Relaxed surfaces of Mg2B3Ag (P-3m1)

Miller indices refer to the conventional cell with roughly a = 3.1 Å, c = 34.6 Å. A slab's termination, or an adsorbate's site, needn't be the most stable one. Unless it was free, the lattice is the bulk crystal's, which may come from another functional.

A (0001) slab (4 Ag, 12 B and 8 Mg atoms), relaxed in r2SCAN with the first 18 atoms held:
24
Lattice="3.0641 0 0 -1.532 2.6536 0 0 0 46.676" pbc="T T F"
Ag 0 1.769 11.707
Ag 1.532 0.885 14.019
Mg 0 0 16.293
B 1.532 0.885 17.964
B 0 1.769 17.974
Mg 0 0 19.735
B 1.532 0.885 21.477
B 0 1.769 21.472
Mg 0 0 23.236
B 1.532 0.885 24.991
B 0 1.769 24.992
Mg 0 0 26.747
B 1.532 0.885 28.502
B 0 1.769 28.504
Mg 0 0 30.258
B 1.532 0.885 32.023
B 0 1.769 32.017
Mg 0 0 33.76
Ag 1.532 0.885 7.268
Mg 0 0 9.477
B 1.532 0.885 35.521
B 0 1.769 35.527
Mg 0 0 37.178
Ag 0 1.769 39.385
